Relaxed crystal structures

Cs2ZnTiSe4 (Fddd), relaxed in r2SCAN+rVV10:
{"group": "Fddd", "origin": 2, "cell": {"a": 5.908, "b": 14.297, "c": 25.085}, "sites": [["Ti", "8a", 0.125, 0.125, 0.125], ["Zn", "8b", 0.125, 0.125, 0.625], ["Cs", "16g", 0.125, 0.125, 0.4474], ["Se", "32h", 0.8836, 0.2208, 0.1786]]}

Cs3ZnVSe5 (C2/m), relaxed in r2SCAN+rVV10:
{"group": "C2/m", "cell": {"a": 13.561, "b": 7.346, "c": 14.262, "beta": 101.01}, "sites": [["Cs", "4i", 0.1186, 0, 0.4232], ["Cs", "4i", 0.1287, 0, 0.9322], ["Cs", "4i", 0.3771, 0, 0.2941], ["Zn", "4i", 0.4392, 0, 0.904], ["V", "4i", 0.3124, 0, 0.7053], ["Se", "4i", 0.1424, 0, 0.6763], ["Se", "4i", 0.3666, 0, 0.5645], ["Se", "4i", 0.3794, 0, 0.0527], ["Se", "8j", 0.1292, 0.247, 0.2069]]}

K2ZnZrSe4 (Cm), relaxed in r2SCAN+rVV10:
{"group": "Cm", "cell": {"a": 14.685, "b": 3.929, "c": 7.688, "beta": 109.79}, "sites": [["Zr", "2a", 0, 0, 0], ["Zn", "2a", 0.7096, 0, 0.9864], ["K", "2a", 0.8791, 0, 0.4356], ["K", "2a", 0.1495, 0, 0.5562], ["Se", "2a", 0.2065, 0, 0.1733], ["Se", "2a", 0.8176, 0, 0.8079], ["Se", "2a", 0.5344, 0, 0.7734], ["Se", "2a", 0.495, 0, 0.2303]]}

K2ZnZrSe4 (Fddd), relaxed in r2SCAN+rVV10:
{"group": "Fddd", "origin": 2, "cell": {"a": 5.971, "b": 13.793, "c": 23.616}, "sites": [["Zr", "8a", 0.125, 0.125, 0.125], ["Zn", "8b", 0.125, 0.125, 0.625], ["K", "16g", 0.125, 0.125, 0.4455], ["Se", "32h", 0.8654, 0.2304, 0.183]]}

K2ZnZrSe3S (Cm), relaxed in r2SCAN+rVV10:
{"group": "Cm", "cell": {"a": 14.541, "b": 3.884, "c": 7.617, "beta": 109.67}, "sites": [["Zr", "2a", 0, 0, 0], ["Zn", "2a", 0.704, 0, 0.9889], ["K", "2a", 0.8693, 0, 0.4262], ["K", "2a", 0.1478, 0, 0.5508], ["S", "2a", 0.1987, 0, 0.1608], ["Se", "2a", 0.8145, 0, 0.8117], ["Se", "2a", 0.5298, 0, 0.7663], ["Se", "2a", 0.4933, 0, 0.2331]]}

Na2ZnZrSe4 (Cm), relaxed in r2SCAN+rVV10:
{"group": "Cm", "cell": {"a": 14.282, "b": 3.85, "c": 7.386, "beta": 113.36}, "sites": [["Zr", "2a", 0, 0, 0], ["Zn", "2a", 0.7128, 0, 0.9857], ["Na", "2a", 0.8816, 0, 0.4406], ["Na", "2a", 0.1565, 0, 0.5395], ["Se", "2a", 0.2185, 0, 0.1935], ["Se", "2a", 0.8068, 0, 0.778], ["Se", "2a", 0.5278, 0, 0.7585], ["Se", "2a", 0.4984, 0, 0.2462]]}

K2ZnZrSe4 (C2/m), relaxed in r2SCAN+rVV10:
{"group": "C2/m", "cell": {"a": 14.688, "b": 3.928, "c": 15.377, "beta": 109.78}, "sites": [["Zr", "4i", 0.9858, 0, 0.2518], ["Zn", "4i", 0.6954, 0, 0.2456], ["K", "4i", 0.865, 0, 0.4695], ["K", "4i", 0.1354, 0, 0.0298], ["Se", "4i", 0.1922, 0, 0.3391], ["Se", "4i", 0.8034, 0, 0.1564], ["Se", "4i", 0.5205, 0, 0.1383], ["Se", "4i", 0.4811, 0, 0.3667]]}

K2ZnZrSe4 (Pmn21), relaxed in r2SCAN+rVV10:
{"group": "Pmn2_1", "cell": {"a": 3.948, "b": 7.721, "c": 14.008}, "sites": [["Zr", "2a", 0, 0.2061, 0], ["Zn", "2a", 0, 0.9455, 0.6981], ["K", "2a", 0, 0.7083, 0.8899], ["K", "2a", 0, 0.6575, 0.1624], ["Se", "2a", 0, 0.2402, 0.2042], ["Se", "2a", 0, 0.1705, 0.8197], ["Se", "2a", 0, 0.0454, 0.5304], ["Se", "2a", 0, 0.5606, 0.505]]}

K2ZnZrSe3S (Cm), relaxed in r2SCAN:
{"group": "Cm", "cell": {"a": 14.703, "b": 3.897, "c": 15.317, "beta": 109.56}, "sites": [["Zr", "2a", 0, 0, 0], ["Zr", "2a", 0.0013, 0, 0.502], ["Zn", "2a", 0.7122, 0, 0.9945], ["Zn", "2a", 0.7043, 0, 0.4923], ["K", "2a", 0.8811, 0, 0.2233], ["K", "2a", 0.147, 0, 0.2818], ["K", "2a", 0.8837, 0, 0.7129], ["K", "2a", 0.1486, 0, 0.7757], ["Se", "2a", 0.207, 0, 0.0886], ["Se", "2a", 0.8187, 0, 0.9028], ["Se", "2a", 0.5364, 0, 0.8869], ["Se", "2a", 0.4947, 0, 0.1166], ["Se", "2a", 0.2065, 0, 0.5885], ["Se", "2a", 0.8181, 0, 0.4077], ["S", "2a", 0.5365, 0, 0.3953], ["S", "2a", 0.4971, 0, 0.6091]]}

K2ZnZrSe3S (Pm), relaxed in r2SCAN:
{"group": "Pm", "cell": {"a": 14.704, "b": 3.896, "c": 7.655, "beta": 109.47}, "sites": [["Zr", "1a", 0, 0, 0], ["Zr", "1b", 0.5038, 0.5, 0.0056], ["Zn", "1b", 0.2133, 0.5, 0.9886], ["Zn", "1a", 0.7063, 0, 0.9869], ["K", "1a", 0.88, 0, 0.4382], ["K", "1a", 0.1532, 0, 0.5576], ["K", "1b", 0.387, 0.5, 0.4361], ["K", "1b", 0.6454, 0.5, 0.559], ["Se", "1a", 0.2088, 0, 0.176], ["Se", "1a", 0.8174, 0, 0.8119], ["Se", "1b", 0.0372, 0.5, 0.7751], ["Se", "1b", 0.9967, 0.5, 0.2334], ["Se", "1b", 0.7074, 0.5, 0.18], ["Se", "1b", 0.3224, 0.5, 0.8101], ["S", "1a", 0.5391, 0, 0.7915], ["S", "1a", 0.4978, 0, 0.2201]]}

K2ZnZrSe3S (Cm), relaxed in r2SCAN:
{"group": "Cm", "cell": {"a": 14.63, "b": 3.902, "c": 7.671, "beta": 109.4}, "sites": [["Zr", "2a", 0, 0, 0], ["Zn", "2a", 0.7067, 0, 0.9907], ["K", "2a", 0.8794, 0, 0.4445], ["K", "2a", 0.1447, 0, 0.5647], ["Se", "2a", 0.2054, 0, 0.18], ["Se", "2a", 0.8163, 0, 0.8121], ["S", "2a", 0.5365, 0, 0.7949], ["Se", "2a", 0.493, 0, 0.2346]]}

K2ZnZrSe3S (Pm), relaxed in r2SCAN+rVV10:
{"group": "Pm", "cell": {"a": 14.606, "b": 3.874, "c": 7.6, "beta": 109.55}, "sites": [["Zr", "1a", 0, 0, 0], ["Zr", "1b", 0.5036, 0.5, 0.0054], ["Zn", "1b", 0.2131, 0.5, 0.9883], ["Zn", "1a", 0.7063, 0, 0.9863], ["K", "1a", 0.8797, 0, 0.4386], ["K", "1a", 0.1519, 0, 0.557], ["K", "1b", 0.3871, 0.5, 0.4369], ["K", "1b", 0.644, 0.5, 0.5582], ["Se", "1a", 0.2091, 0, 0.1782], ["Se", "1a", 0.8164, 0, 0.809], ["Se", "1b", 0.0365, 0.5, 0.7729], ["Se", "1b", 0.9956, 0.5, 0.2344], ["Se", "1b", 0.7077, 0.5, 0.1817], ["Se", "1b", 0.3213, 0.5, 0.8074], ["S", "1a", 0.5382, 0, 0.789], ["S", "1a", 0.4969, 0, 0.2216]]}
